Relaxed structures from a DFT study of a C vacancy near the interface of SiO2 on 4H-SiC(11-20)

They can include metastable forms and reference structures, such as a clean host or a free molecule. Learned potentials proposed many of the starting structures, and made any amorphous part.

A periodic cell (C79H4O57Si106, charge -1, net moment 1 μB), relaxed in r2SCAN:
246
Lattice="10.6618 0 0 0 10.0772 0 0.455 0.5969 26.1351" pbc="T T T"
C 8.119 2.107 0.518
C 2.845 2.127 0.609
C 6.459 9.517 0.606
Si 8.182 0.199 0.689
Si 4.577 5.209 0.714
C 4.57 7.101 0.659
C 9.948 7.149 0.734
Si 6.359 7.625 0.669
Si 1.028 7.806 0.704
Si 2.661 0.231 0.848
Si 1.033 2.633 0.778
Si 6.344 2.719 0.775
C 0.916 4.52 0.758
C 6.338 4.593 0.816
Si 9.901 5.316 0.795
Si 0.386 0.082 2.147
Si 9.053 2.702 2.139
Si 5.484 0.153 2.164
Si 3.715 2.701 2.195
C 3.684 4.587 2.233
Si 1.9 5.226 2.234
C 7.272 7.108 2.233
Si 3.705 7.736 2.242
Si 9.057 7.776 2.222
C 9.107 9.662 2.187
C 0.152 2.029 2.256
C 5.48 2.046 2.265
C 9.027 4.594 2.28
Si 7.259 5.222 2.309
C 1.94 7.126 2.273
C 3.726 9.629 2.259
Si 8.197 0.193 3.721
C 8.158 2.085 3.722
C 6.408 9.624 3.723
Si 2.842 0.176 3.788
C 2.821 2.073 3.751
Si 1.034 2.687 3.771
Si 6.376 2.684 3.782
C 1.036 4.585 3.793
C 6.356 4.577 3.815
Si 4.583 5.217 3.775
Si 9.925 5.223 3.795
C 4.609 7.111 3.774
C 9.929 7.125 3.777
Si 1.053 7.747 3.785
Si 6.384 7.741 3.759
C 1.087 9.62 3.819
Si 0.168 0.18 5.304
Si 5.506 0.172 5.283
C 0.151 2.075 5.323
C 5.487 2.066 5.32
Si 3.707 2.694 5.292
Si 9.04 2.7 5.283
C 3.703 4.582 5.318
C 9.034 4.589 5.329
Si 1.928 5.215 5.318
Si 7.258 5.217 5.329
C 1.939 7.106 5.332
C 7.268 7.113 5.31
Si 3.714 7.734 5.306
Si 9.045 7.744 5.303
C 3.734 9.622 5.324
C 9.048 9.633 5.296
Si 2.825 0.175 6.843
Si 8.157 0.179 6.829
C 2.816 2.071 6.839
C 8.148 2.075 6.838
Si 4.595 5.214 6.849
C 4.603 7.108 6.847
Si 6.379 7.736 6.839
C 6.383 9.623 6.839
Si 1.037 2.696 6.854
Si 6.371 2.694 6.851
C 1.04 4.584 6.866
C 6.37 4.583 6.868
Si 9.927 5.218 6.853
C 9.931 7.114 6.852
Si 1.048 7.737 6.851
C 1.045 9.626 6.861
C 0.146 2.074 8.407
C 5.478 2.071 8.398
Si 3.699 2.693 8.374
Si 9.032 2.697 8.38
C 3.706 4.582 8.393
C 9.038 4.586 8.394
Si 1.931 5.216 8.395
Si 7.263 5.216 8.393
C 1.935 7.112 8.397
C 7.268 7.111 8.384
Si 3.713 7.733 8.373
Si 9.044 7.738 8.381
C 3.707 9.621 8.39
C 9.036 9.627 8.383
Si 0.151 10.256 8.389
Si 5.483 10.253 8.375
C 2.804 2.066 9.91
C 8.137 2.073 9.928
Si 1.029 2.698 9.947
Si 6.36 2.695 9.938
C 1.044 4.585 9.944
C 6.375 4.584 9.939
Si 4.599 5.211 9.925
Si 9.931 5.217 9.92
C 4.606 7.105 9.905
C 9.937 7.112 9.924
Si 1.048 7.738 9.927
Si 6.382 7.735 9.913
C 1.03 9.63 9.94
C 6.364 9.625 9.925
Si 2.809 10.25 9.92
Si 8.142 10.255 9.915
Si 3.682 2.687 11.438
C 7.293 7.112 11.448
Si 3.717 7.721 11.429
C 5.459 2.074 11.489
C 10.787 2.089 11.517
Si 9.017 2.699 11.464
C 3.709 4.57 11.466
C 9.047 4.587 11.461
Si 1.942 5.218 11.477
Si 7.27 5.215 11.466
C 1.942 7.112 11.464
Si 9.063 7.743 11.459
C 3.693 9.611 11.466
C 9.021 9.63 11.46
Si 5.458 10.259 11.458
Si 10.797 10.266 11.476
C 2.748 2.043 12.922
C 4.66 7.044 12.905
C 8.097 2.056 13.003
Si 6.342 2.696 13.045
C 6.389 4.579 13.027
Si 4.608 5.167 13.007
Si 9.959 5.239 12.974
C 9.963 7.122 13.01
Si 6.395 7.747 12.956
Si 1.082 7.751 13.013
C 1.01 9.628 13.018
C 6.317 9.638 12.997
Si 2.776 10.24 12.996
Si 8.096 10.235 12.991
Si 1.03 2.733 13.066
C 1.091 4.63 13.054
Si 3.576 2.602 14.445
Si 3.862 7.688 14.399
Si 8.984 2.739 14.452
C 9.044 4.619 14.487
Si 7.292 5.307 14.505
C 2.081 7.214 14.537
C 7.269 7.167 14.508
Si 9.029 7.71 14.533
C 3.729 9.529 14.491
C 8.998 9.566 14.475
Si 10.708 10.226 14.518
C 5.365 2.049 14.578
C 10.729 2.045 14.596
C 3.731 4.506 14.595
Si 1.999 5.333 14.602
Si 5.457 10.229 14.588
H 8.505 9.943 15.379
H 2.878 2.09 15.64
O 4.758 7.264 15.737
O 0.968 5.063 15.833
O 3.068 9.479 15.821
O 6.204 9.469 15.845
O 5.469 2.704 15.896
O 6.436 5.013 15.87
Si 10.023 5.322 15.922
O 9.707 6.932 15.862
O 0.57 9.477 15.873
O 8.46 2.348 15.977
O 0.347 2.436 16.008
Si 4.985 4.297 16.001
Si 6.293 7.82 15.973
Si 1.787 8.411 15.967
Si 9.693 2.813 16.957
O 9.61 4.435 17.229
O 1.639 7.604 17.349
O 4.332 4.64 17.428
O 6.913 7.472 17.433
O 9.694 2.079 18.361
Si 7.101 8.118 18.919
Si 4.509 4.3 18.993
Si 1.681 7.788 18.952
O 8.543 8.868 18.979
O 5.798 9.063 19.12
O 3.251 8.055 19.234
O 3.928 2.842 19.282
O 6.08 4.307 19.342
O 0.565 8.9 19.344
O 3.681 10.455 19.602
O 1.361 6.46 19.831
Si 9.302 2.112 19.928
O 3.726 5.351 19.914
Si 4.36 9.04 19.856
Si 9.774 9.193 20.006
O 7.748 2.461 20.13
O 7.086 7.073 20.14
Si 3.26 1.758 20.246
O 1.667 1.994 20.25
O 9.647 0.649 20.469
Si 6.836 3.685 20.635
O 10.139 3.199 20.775
Si 2.433 5.721 20.813
Si 0.973 2.977 21.334
O 7.663 4.873 21.326
O 1.733 4.401 21.408
O 9.647 8.365 21.373
O 4.559 8.673 21.412
Si 7.058 6.343 21.587
O 5.768 3.214 21.721
O 3.681 1.785 21.801
O 2.945 6.666 22.031
O 5.545 6.36 22.177
Si 4.337 7.421 22.421
Si 4.967 2.202 22.673
O 7.978 7.008 22.719
O 1.028 2.275 22.795
Si 8.894 8.326 22.802
O 5.858 0.912 22.99
O 7.954 9.596 23.099
Si 7.158 0.661 23.926
O 8.033 2.029 23.935
O 4.352 8.013 23.92
O 10.002 8.153 23.948
O 4.534 2.916 24.035
O 10.055 3.709 24.064
Si 0.877 3.083 24.192
O 2.227 3.997 24.351
O 7.59 4.551 24.424
Si 8.64 3.291 24.763
Si 3.651 3.675 25.144
Si 3.901 8.354 25.443
Si 10.229 8.864 25.378
O 6.446 10.425 25.377
O 4.334 5.113 25.516
Si 7.771 5.775 25.509
O 7.467 7.403 25.472
O 9.215 10.141 25.467
O 0.816 2.367 25.646
O 1.031 9.501 25.568
O 9.373 5.571 25.683
O 3.618 9.967 25.698
H 6.025 2.868 25.75
O 2.507 7.589 25.76
H 1.871 5.532 26.018

A periodic cell (C79H4O57Si106, charge -1, net moment 1 μB), relaxed in r2SCAN:
246
Lattice="10.6618 0 0 0 10.0772 0 0.455 0.5969 26.1351" pbc="T T T"
C 8.128 2.094 0.525
Si 3.482 0.352 0.565
C 2.871 2.13 0.587
C 6.489 9.49 0.607
Si 8.193 0.184 0.695
Si 4.595 5.208 0.722
C 4.587 7.09 0.668
Si 6.375 7.609 0.676
Si 1.056 7.979 0.732
Si 1.047 2.583 0.771
Si 6.355 2.714 0.784
C 0.935 4.497 0.761
C 6.354 4.586 0.823
Si 9.941 5.347 0.8
C 9.992 7.201 0.754
Si 5.482 0.16 2.133
Si 9.065 2.693 2.138
Si 3.721 2.716 2.21
C 3.686 4.595 2.237
Si 1.897 5.239 2.231
C 7.272 7.091 2.244
Si 3.695 7.723 2.242
Si 9.043 7.761 2.234
C 3.705 9.604 2.239
C 9.047 9.642 2.236
Si 0.252 10.096 2.208
C 0.167 1.984 2.251
C 5.486 2.055 2.279
C 9.047 4.591 2.279
Si 7.271 5.21 2.317
C 1.931 7.138 2.289
C 2.818 2.064 3.747
C 8.161 2.081 3.727
C 6.387 9.622 3.733
Si 2.815 0.164 3.759
Si 8.163 0.187 3.752
Si 1.034 2.674 3.773
Si 6.379 2.686 3.794
C 1.037 4.574 3.793
C 6.361 4.574 3.824
Si 4.588 5.216 3.781
Si 9.928 5.214 3.803
C 4.607 7.109 3.777
C 9.925 7.115 3.791
Si 1.054 7.731 3.81
Si 6.38 7.739 3.764
C 1.055 9.608 3.848
Si 0.153 0.173 5.328
Si 5.488 0.166 5.283
C 0.149 2.068 5.328
C 5.484 2.061 5.326
Si 3.705 2.685 5.294
Si 9.038 2.694 5.29
C 3.702 4.574 5.32
C 9.033 4.581 5.337
Si 1.926 5.204 5.324
Si 7.257 5.214 5.337
C 1.935 7.094 5.348
C 7.262 7.108 5.318
Si 3.707 7.729 5.307
Si 9.038 7.736 5.314
C 3.712 9.619 5.309
C 9.035 9.626 5.314
Si 2.815 0.168 6.842
Si 8.144 0.172 6.841
C 2.812 2.064 6.842
C 8.143 2.067 6.844
C 4.597 7.103 6.849
Si 6.372 7.73 6.844
C 6.368 9.617 6.844
Si 1.034 2.69 6.86
Si 6.366 2.687 6.858
C 1.038 4.576 6.872
C 6.367 4.577 6.874
Si 4.591 5.208 6.852
Si 9.924 5.211 6.86
C 9.926 7.107 6.862
Si 1.042 7.729 6.865
C 1.037 9.618 6.879
C 5.473 2.063 8.403
C 10.803 2.066 8.413
Si 3.694 2.685 8.377
Si 9.027 2.69 8.386
C 3.703 4.574 8.396
C 9.034 4.579 8.4
Si 1.927 5.208 8.401
Si 7.258 5.209 8.398
C 1.931 7.103 8.406
C 7.262 7.104 8.389
Si 3.707 7.725 8.377
Si 9.038 7.73 8.389
C 3.699 9.613 8.39
C 9.028 9.619 8.393
Si 5.475 10.245 8.38
Si 10.806 10.248 8.402
C 2.799 2.058 9.913
C 8.132 2.065 9.934
Si 6.356 2.686 9.942
C 1.04 4.577 9.95
C 6.371 4.575 9.944
Si 4.594 5.203 9.928
Si 9.927 5.209 9.926
C 4.601 7.097 9.909
C 9.933 7.104 9.931
Si 1.043 7.729 9.935
Si 6.377 7.727 9.917
C 1.024 9.621 9.95
C 6.357 9.617 9.929
Si 2.803 10.241 9.923
Si 8.135 10.246 9.923
Si 1.025 2.689 9.953
Si 3.677 2.678 11.441
Si 3.713 7.712 11.433
C 5.454 2.065 11.492
C 10.783 2.079 11.522
Si 9.012 2.69 11.469
C 3.705 4.561 11.47
C 9.043 4.578 11.466
Si 1.938 5.208 11.482
Si 7.266 5.206 11.47
C 1.938 7.103 11.47
C 7.288 7.103 11.451
Si 9.059 7.734 11.465
C 3.687 9.602 11.468
C 9.016 9.621 11.467
Si 5.453 10.25 11.462
Si 10.792 10.257 11.484
C 2.743 2.033 12.925
C 4.656 7.034 12.908
C 8.092 2.046 13.007
Si 6.338 2.686 13.047
C 6.385 4.569 13.03
Si 4.604 5.157 13.011
Si 9.956 5.229 12.979
C 9.959 7.112 13.016
Si 1.079 7.742 13.018
Si 6.391 7.737 12.958
C 1.005 9.618 13.024
C 6.313 9.628 12.999
Si 2.772 10.23 12.998
Si 8.092 10.225 12.997
Si 1.025 2.723 13.07
C 1.087 4.62 13.059
Si 3.573 2.591 14.447
Si 3.858 7.677 14.401
Si 8.98 2.729 14.455
C 9.041 4.608 14.492
Si 7.289 5.296 14.508
C 2.078 7.204 14.54
C 7.266 7.156 14.508
Si 9.025 7.7 14.539
C 3.725 9.519 14.491
C 8.993 9.555 14.481
Si 10.704 10.215 14.524
C 5.361 2.037 14.577
C 10.726 2.035 14.599
C 3.729 4.495 14.598
Si 1.996 5.323 14.607
Si 5.454 10.218 14.588
H 8.501 9.932 15.386
H 2.877 2.079 15.643
O 4.755 7.254 15.739
O 0.965 5.053 15.838
O 3.064 9.472 15.82
O 6.2 9.459 15.847
O 5.472 2.691 15.893
O 6.434 5.004 15.873
Si 10.019 5.309 15.928
O 9.702 6.92 15.868
O 0.566 9.465 15.88
O 8.456 2.336 15.979
O 0.344 2.425 16.011
Si 4.985 4.282 16
Si 6.29 7.81 15.971
Si 1.787 8.402 15.968
Si 9.689 2.798 16.96
O 9.607 4.42 17.234
O 1.651 7.592 17.349
O 4.334 4.61 17.43
O 6.919 7.46 17.425
O 9.689 2.054 18.359
Si 7.118 8.095 18.913
Si 4.518 4.263 18.991
Si 1.695 7.766 18.951
O 8.56 8.845 18.973
O 5.814 9.036 19.133
O 3.265 8.026 19.241
O 3.941 2.804 19.284
O 6.089 4.276 19.341
O 0.582 8.879 19.347
O 3.7 10.421 19.637
O 1.364 6.431 19.815
Si 9.302 2.079 19.927
O 3.726 5.314 19.902
Si 4.377 9.004 19.872
Si 9.788 9.164 20.005
O 7.747 2.42 20.136
O 7.114 7.036 20.12
Si 3.272 1.73 20.261
O 1.678 1.955 20.259
O 9.658 0.619 20.468
Si 6.852 3.658 20.633
O 10.142 3.166 20.77
Si 2.431 5.684 20.794
Si 0.974 2.944 21.33
O 7.701 4.842 21.309
O 1.73 4.369 21.392
O 9.661 8.331 21.37
O 4.581 8.619 21.424
Si 7.08 6.307 21.565
O 5.784 3.209 21.73
O 3.693 1.781 21.816
O 2.95 6.618 22.015
O 5.557 6.282 22.124
Si 4.357 7.341 22.4
Si 4.984 2.197 22.681
O 7.964 7 22.709
O 1.028 2.26 22.798
Si 8.901 8.306 22.796
O 5.877 0.911 23.001
O 7.981 9.595 23.076
Si 7.193 0.653 23.915
O 8.057 2.027 23.927
O 4.387 7.864 23.918
O 4.545 2.917 24.043
O 9.992 8.129 23.955
O 10.071 3.716 24.079
Si 0.888 3.076 24.191
O 2.234 4.004 24.336
O 7.619 4.548 24.437
Si 8.658 3.282 24.768
Si 3.657 3.711 25.126
Si 3.943 8.294 25.414
Si 10.27 8.874 25.361
O 6.504 10.394 25.366
O 4.347 5.135 25.511
Si 7.794 5.774 25.521
O 7.469 7.394 25.472
O 1.068 9.523 25.479
O 3.762 9.94 25.498
O 9.251 10.151 25.476
O 0.836 2.346 25.633
O 9.399 5.609 25.696
H 6.037 2.869 25.756
O 2.524 7.657 25.818
H 1.893 5.518 26.026

A periodic cell (C79H4O57Si106), relaxed in r2SCAN:
246
Lattice="10.6618 0 0 0 10.0772 0 0.455 0.5969 26.1351" pbc="T T T"
C 8.108 2.107 0.526
C 2.798 2.083 0.622
C 4.565 7.086 0.649
Si 1.061 7.55 0.584
C 6.461 9.51 0.603
Si 8.186 0.207 0.688
Si 4.564 5.188 0.71
C 9.946 7.096 0.735
Si 6.357 7.617 0.66
Si 2.618 0.184 0.836
Si 1.001 2.626 0.769
Si 6.329 2.714 0.771
C 0.888 4.507 0.756
C 6.324 4.588 0.812
Si 9.858 5.268 0.798
Si 0.328 0.212 2.222
Si 5.466 0.155 2.155
Si 3.688 2.687 2.199
Si 9.017 2.71 2.154
C 3.659 4.584 2.23
Si 1.88 5.211 2.23
C 7.27 7.107 2.224
C 1.91 7.155 2.214
Si 3.7 7.738 2.223
Si 9.059 7.756 2.225
C 3.698 9.628 2.249
C 9.139 9.653 2.179
C 5.457 2.046 2.261
C 0.127 2.083 2.279
C 9 4.588 2.291
Si 7.237 5.22 2.308
Si 8.189 0.187 3.732
C 8.139 2.077 3.724
C 6.398 9.621 3.708
Si 2.835 0.175 3.8
C 2.802 2.073 3.756
Si 1.025 2.711 3.795
Si 6.355 2.682 3.784
C 1.024 4.603 3.794
C 6.338 4.576 3.812
Si 4.567 5.213 3.777
Si 9.907 5.221 3.804
C 4.591 7.11 3.757
C 9.918 7.122 3.777
Si 6.374 7.738 3.753
Si 1.032 7.751 3.778
C 1.062 9.628 3.82
Si 0.152 0.185 5.324
Si 5.499 0.176 5.285
C 0.14 2.08 5.327
C 5.474 2.068 5.319
Si 3.695 2.696 5.302
Si 9.024 2.7 5.292
C 3.689 4.585 5.317
C 9.019 4.588 5.329
Si 1.918 5.224 5.326
Si 7.241 5.216 5.332
C 1.927 7.116 5.31
C 7.252 7.113 5.303
Si 3.706 7.736 5.304
Si 9.03 7.742 5.31
C 3.724 9.623 5.321
C 9.036 9.632 5.298
Si 8.144 0.181 6.839
C 2.805 2.074 6.842
C 8.137 2.076 6.839
C 4.591 7.11 6.84
C 9.92 7.116 6.848
Si 6.367 7.736 6.842
C 6.371 9.624 6.836
Si 2.817 0.179 6.853
Si 1.028 2.702 6.866
Si 6.359 2.696 6.858
C 1.03 4.591 6.864
C 6.359 4.585 6.867
Si 4.584 5.216 6.855
Si 9.914 5.22 6.86
Si 1.036 7.741 6.852
C 1.037 9.63 6.864
C 5.469 2.073 8.398
C 10.798 2.078 8.409
Si 3.69 2.696 8.383
Si 9.022 2.7 8.388
C 3.696 4.585 8.393
C 9.028 4.589 8.394
Si 1.922 5.219 8.401
Si 7.252 5.218 8.398
C 1.925 7.115 8.389
C 7.257 7.114 8.381
Si 3.703 7.735 8.377
Si 9.033 7.74 8.387
C 3.698 9.623 8.39
C 9.027 9.629 8.383
Si 5.474 10.255 8.382
Si 10.804 10.26 8.399
C 2.796 2.069 9.912
C 8.128 2.076 9.929
Si 6.352 2.697 9.944
C 1.036 4.589 9.944
C 6.366 4.586 9.939
Si 4.59 5.214 9.931
Si 9.922 5.22 9.926
C 4.597 7.108 9.903
C 9.929 7.115 9.922
Si 1.039 7.741 9.93
Si 6.373 7.738 9.917
C 1.022 9.633 9.941
C 6.356 9.628 9.924
Si 2.801 10.253 9.928
Si 8.133 10.258 9.922
Si 1.022 2.701 9.956
Si 3.675 2.69 11.445
C 7.285 7.115 11.447
Si 3.71 7.723 11.434
C 5.452 2.077 11.49
C 10.78 2.092 11.52
Si 9.01 2.702 11.469
C 3.702 4.573 11.468
C 9.04 4.59 11.461
Si 1.935 5.221 11.482
Si 7.262 5.218 11.471
C 1.934 7.115 11.462
Si 9.056 7.746 11.463
C 3.685 9.614 11.467
C 9.014 9.633 11.461
Si 5.45 10.262 11.464
Si 10.79 10.269 11.484
C 2.741 2.046 12.926
C 4.653 7.047 12.907
C 8.09 2.059 13.004
Si 6.336 2.699 13.05
C 6.383 4.582 13.027
Si 4.601 5.17 13.013
Si 9.953 5.242 12.978
C 9.957 7.125 13.009
Si 6.388 7.75 12.96
Si 1.076 7.754 13.017
C 1.003 9.631 13.021
C 6.31 9.641 12.998
Si 2.77 10.243 13.002
Si 8.089 10.239 12.995
Si 1.024 2.736 13.074
C 1.085 4.633 13.056
Si 3.858 7.69 14.405
Si 3.571 2.605 14.452
Si 8.977 2.742 14.454
C 9.039 4.622 14.487
Si 7.288 5.31 14.507
C 2.076 7.216 14.538
C 7.265 7.17 14.508
Si 9.024 7.713 14.536
C 3.723 9.531 14.495
C 8.992 9.569 14.477
Si 10.701 10.228 14.525
C 10.722 2.048 14.602
C 5.36 2.051 14.581
C 3.727 4.509 14.6
Si 1.994 5.336 14.607
Si 5.452 10.232 14.594
H 8.498 9.945 15.381
H 2.87 2.09 15.644
O 4.757 7.266 15.741
O 0.962 5.063 15.835
O 3.063 9.48 15.823
O 6.202 9.471 15.848
O 5.465 2.706 15.898
O 6.435 5.016 15.871
Si 10.017 5.324 15.925
O 9.704 6.935 15.862
O 0.564 9.476 15.878
O 0.334 2.438 16.015
O 8.446 2.353 15.975
Si 4.984 4.3 16.005
Si 6.293 7.823 15.977
Si 1.782 8.411 15.97
Si 9.676 2.817 16.959
O 9.599 4.439 17.231
O 4.346 4.641 17.44
O 6.928 7.479 17.434
O 1.641 7.599 17.351
O 9.662 2.084 18.365
Si 7.133 8.126 18.917
Si 4.531 4.282 18.998
Si 1.71 7.778 18.952
O 8.58 8.869 18.982
O 5.829 9.072 19.123
O 3.291 8.017 19.215
O 3.98 2.807 19.267
O 6.098 4.305 19.366
O 0.607 8.901 19.358
O 3.655 10.425 19.586
O 1.383 6.458 19.844
Si 4.378 9.03 19.833
Si 9.3 2.111 19.936
O 3.731 5.306 19.935
Si 9.811 9.199 20.005
O 7.133 7.084 20.147
Si 3.272 1.743 20.222
O 1.686 2.02 20.235
O 7.746 2.439 20.182
O 9.677 0.652 20.473
Si 6.846 3.682 20.66
O 10.145 3.202 20.773
Si 2.447 5.71 20.825
Si 0.979 2.982 21.326
O 7.694 4.866 21.337
O 1.727 4.409 21.444
O 9.689 8.38 21.384
O 4.578 8.672 21.394
Si 7.11 6.345 21.586
O 3.696 1.764 21.78
O 5.776 3.234 21.764
O 2.984 6.653 22.04
O 5.598 6.369 22.178
Si 4.379 7.416 22.393
Si 4.967 2.186 22.664
O 8.042 6.994 22.729
O 1.023 2.262 22.789
Si 8.938 8.327 22.806
O 5.866 0.897 22.977
O 7.975 9.576 23.129
Si 7.157 0.649 23.914
O 8.037 2.011 23.945
O 4.415 8.022 23.895
O 4.504 2.849 24.049
O 10.059 8.189 23.962
O 10.042 3.705 24.062
Si 0.858 3.065 24.181
O 2.208 3.976 24.369
O 7.565 4.535 24.419
Si 8.628 3.287 24.754
Si 3.629 3.628 25.143
Si 3.935 8.32 25.402
Si 10.237 8.859 25.412
O 6.452 10.42 25.375
O 4.324 5.056 25.533
Si 7.747 5.765 25.495
O 7.466 7.398 25.466
O 9.267 10.156 25.488
O 0.784 2.352 25.646
O 2.55 7.465 25.635
H 6.016 2.857 25.745
O 9.348 5.548 25.675
O 1.069 9.438 25.721
O 3.585 9.912 25.699
H 1.833 5.49 25.997

A periodic cell (C79H4O57Si106, charge +2), relaxed in r2SCAN:
246
Lattice="10.6618 0 0 0 10.0772 0 0.455 0.5969 26.1351" pbc="T T T"
C 8.155 2.098 0.506
C 2.83 2.066 0.605
C 4.575 7.103 0.58
C 6.48 9.546 0.616
Si 2.842 0.198 0.686
Si 8.212 0.193 0.698
Si 1.036 2.611 0.738
Si 6.373 2.731 0.744
Si 4.592 5.195 0.681
Si 6.36 7.685 0.748
C 0.972 4.513 0.76
C 6.384 4.646 0.771
Si 9.977 5.302 0.842
C 10.01 7.199 0.769
Si 1.083 7.77 0.822
O 1.165 9.553 0.987
Si 9.047 2.71 2.149
Si 5.496 0.185 2.172
C 0.164 2.037 2.247
C 5.495 2.074 2.239
Si 3.722 2.694 2.199
C 3.714 4.587 2.215
Si 3.73 7.73 2.23
C 3.713 9.633 2.194
C 9.083 9.657 2.237
Si 0.165 0.186 2.334
C 9.049 4.604 2.28
Si 1.934 5.191 2.262
Si 7.274 5.233 2.32
C 1.954 7.102 2.278
C 7.28 7.121 2.258
Si 9.053 7.774 2.306
C 2.83 2.076 3.741
C 8.162 2.093 3.719
C 6.389 9.632 3.722
Si 2.843 0.186 3.781
Si 8.162 0.207 3.785
Si 1.053 2.697 3.803
Si 6.379 2.696 3.792
C 1.05 4.583 3.796
C 6.371 4.585 3.803
Si 4.598 5.214 3.785
Si 9.936 5.213 3.83
C 4.613 7.115 3.754
C 9.94 7.116 3.801
Si 1.059 7.728 3.831
Si 6.384 7.748 3.801
C 1.065 9.618 3.8
Si 5.496 0.184 5.307
C 0.158 2.075 5.32
C 5.493 2.074 5.312
Si 3.716 2.699 5.312
Si 9.043 2.704 5.311
C 3.713 4.587 5.311
C 9.041 4.589 5.335
Si 1.94 5.212 5.348
C 1.945 7.107 5.336
C 7.269 7.117 5.318
Si 3.719 7.736 5.321
Si 9.043 7.744 5.347
C 3.722 9.624 5.298
C 9.041 9.635 5.31
Si 0.159 0.184 5.35
Si 7.264 5.219 5.35
C 2.821 2.074 6.835
C 8.152 2.077 6.84
C 4.605 7.112 6.84
C 6.376 9.627 6.838
Si 2.825 0.181 6.859
Si 8.15 0.184 6.865
Si 1.044 2.7 6.879
Si 6.375 2.699 6.872
C 1.046 4.587 6.869
C 6.375 4.587 6.867
Si 4.601 5.217 6.869
Si 9.932 5.219 6.882
C 9.935 7.115 6.862
Si 1.049 7.737 6.882
Si 6.378 7.739 6.867
C 1.048 9.626 6.863
C 0.149 2.076 8.408
C 5.482 2.074 8.397
Si 3.704 2.697 8.394
Si 9.036 2.701 8.404
C 3.711 4.585 8.393
C 9.041 4.588 8.399
Si 1.937 5.217 8.419
Si 7.266 5.219 8.414
C 1.938 7.113 8.4
C 7.269 7.114 8.388
Si 3.714 7.735 8.391
Si 9.043 7.74 8.41
C 3.707 9.623 8.384
C 9.036 9.628 8.39
Si 0.15 10.26 8.415
Si 5.482 10.257 8.397
C 2.808 2.068 9.91
C 8.14 2.075 9.931
C 1.047 4.586 9.948
C 6.378 4.585 9.942
Si 4.603 5.213 9.943
Si 9.935 5.219 9.943
C 4.608 7.107 9.905
C 9.939 7.113 9.931
Si 1.048 7.739 9.947
Si 6.382 7.738 9.933
C 1.032 9.631 9.943
C 6.365 9.627 9.927
Si 2.81 10.253 9.936
Si 8.141 10.257 9.939
Si 1.034 2.7 9.968
Si 6.364 2.697 9.956
Si 3.718 7.722 11.443
C 5.463 2.075 11.491
C 10.791 2.089 11.52
Si 3.686 2.689 11.453
Si 9.021 2.701 11.481
C 3.712 4.571 11.47
C 9.05 4.588 11.468
Si 1.945 5.219 11.495
Si 7.273 5.216 11.483
C 1.943 7.112 11.467
C 7.294 7.113 11.452
Si 9.064 7.744 11.479
C 3.694 9.612 11.466
C 9.023 9.631 11.467
Si 5.458 10.261 11.474
Si 10.798 10.268 11.494
C 2.751 2.043 12.925
C 4.662 7.044 12.907
C 8.101 2.056 13.007
C 6.392 4.578 13.032
Si 4.611 5.167 13.021
Si 9.962 5.239 12.991
C 9.964 7.122 13.018
Si 6.396 7.747 12.968
Si 1.082 7.752 13.025
C 1.011 9.628 13.024
C 6.319 9.638 13.002
Si 2.778 10.242 13.007
Si 8.097 10.236 13.006
Si 1.034 2.734 13.081
Si 6.347 2.696 13.058
C 1.093 4.63 13.061
Si 3.862 7.687 14.404
Si 3.579 2.6 14.457
Si 8.987 2.738 14.462
C 9.047 4.617 14.498
Si 7.296 5.305 14.518
C 2.082 7.212 14.537
C 7.271 7.165 14.511
Si 9.03 7.71 14.549
C 3.732 9.528 14.494
C 8.998 9.565 14.485
Si 10.708 10.226 14.532
C 5.369 2.046 14.584
C 10.733 2.044 14.604
C 3.733 4.505 14.601
Si 2.002 5.333 14.616
Si 5.459 10.229 14.6
H 8.505 9.945 15.388
H 2.874 2.084 15.645
O 4.756 7.258 15.738
O 0.97 5.061 15.842
O 3.069 9.479 15.82
O 5.473 2.702 15.898
O 6.438 5.015 15.879
Si 10.025 5.318 15.939
O 9.707 6.929 15.874
O 0.569 9.472 15.883
O 6.206 9.463 15.852
O 8.46 2.342 15.982
O 0.35 2.433 16.015
Si 4.989 4.294 16.005
Si 6.29 7.814 15.971
Si 1.79 8.411 15.964
Si 9.694 2.806 16.961
O 9.613 4.425 17.243
O 1.656 7.589 17.339
O 4.337 4.621 17.441
O 6.911 7.46 17.432
O 9.688 2.056 18.363
Si 1.707 7.741 18.935
Si 7.11 8.116 18.901
Si 4.523 4.239 18.986
O 8.567 8.838 18.976
O 5.811 9.07 19.124
O 4.056 2.729 19.249
O 3.29 7.942 19.239
O 6.085 4.323 19.379
O 0.613 8.874 19.354
O 3.583 10.362 19.604
O 1.345 6.416 19.808
Si 4.36 8.992 19.824
Si 9.293 2.069 19.919
O 3.673 5.203 19.946
Si 9.811 9.167 19.972
O 7.096 7.079 20.142
Si 3.278 1.714 20.198
O 1.703 2.051 20.208
O 7.738 2.416 20.15
O 9.659 0.61 20.474
Si 6.856 3.665 20.634
O 10.118 3.146 20.798
Si 2.392 5.671 20.799
Si 0.965 2.964 21.309
O 7.694 4.851 21.334
O 9.691 8.327 21.36
O 4.58 8.639 21.396
O 1.656 4.41 21.485
Si 7.052 6.309 21.55
O 3.704 1.742 21.766
O 5.814 3.208 21.77
O 2.929 6.631 22.007
O 5.54 6.293 22.15
Si 4.335 7.359 22.34
Si 4.979 2.163 22.631
O 7.927 7 22.732
Si 8.909 8.273 22.738
O 1.046 2.227 22.777
O 5.88 0.873 22.974
O 8.025 9.555 23.173
Si 7.173 0.642 23.888
O 8.089 1.98 23.945
O 4.358 7.922 23.877
O 4.537 2.823 24.04
O 9.961 8.018 23.975
Si 0.906 3.049 24.146
O 10.098 3.715 24.078
O 2.238 3.979 24.363
O 7.678 4.547 24.426
Si 8.694 3.248 24.732
Si 3.662 3.624 25.105
Si 3.938 8.415 25.329
O 6.502 10.413 25.373
O 4.341 5.056 25.522
Si 7.885 5.75 25.496
Si 9.511 8.38 25.458
O 3.777 10.055 25.507
O 0.836 2.325 25.618
O 7.853 7.577 25.587
O 2.37 7.975 25.625
O 9.338 9.991 25.588
H 6.062 2.899 25.707
O 9.484 5.645 25.677
H 1.912 5.513 26.002
